Relaxed surfaces of AlSiCu4 (C2/m)

Miller indices refer to the conventional cell with roughly a = 8.1 Å, b = 3.5 Å, c = 5.3 Å, beta = 109.1°. A slab's termination, or an adsorbate's site, needn't be the most stable one. Unless it was free, the lattice is the bulk crystal's, which may come from another functional.

A (11-2) slab (5 Al, 20 Cu and 5 Si atoms), relaxed in r2SCAN:
30
Lattice="4.427 0 0 -0.0077 7.6693 0 0 0 22.6717" pbc="T T F"
Al 3.02 2.44 6.944
Si 0.818 6.29 7.04
Cu 0.794 1.117 7.083
Cu 0.827 3.747 7.072
Cu 3.048 5.011 7.097
Cu 3.016 7.526 7.096
Si 3.808 1.087 9.156
Cu 1.588 2.336 9.217
Cu 3.774 3.59 9.232
Al 1.589 4.91 9.182
Cu 3.85 6.206 9.215
Cu 1.608 7.463 9.222
Cu 2.426 0.988 11.325
Cu 0.195 2.248 11.329
Si 2.396 3.518 11.336
Cu 0.17 4.787 11.343
Cu 2.367 6.047 11.347
Al 0.179 7.352 11.336
Cu 1.018 3.446 13.44
Cu 3.176 7.242 13.45
Cu 0.942 0.829 13.457
Al 3.204 2.126 13.489
Cu 3.204 4.699 13.455
Si 0.985 5.948 13.515
Si 3.974 0.745 15.632
Cu 1.744 2.025 15.574
Cu 3.965 3.288 15.6
Cu 3.998 5.919 15.588
Cu 1.769 7.178 15.576
Al 1.773 4.595 15.728
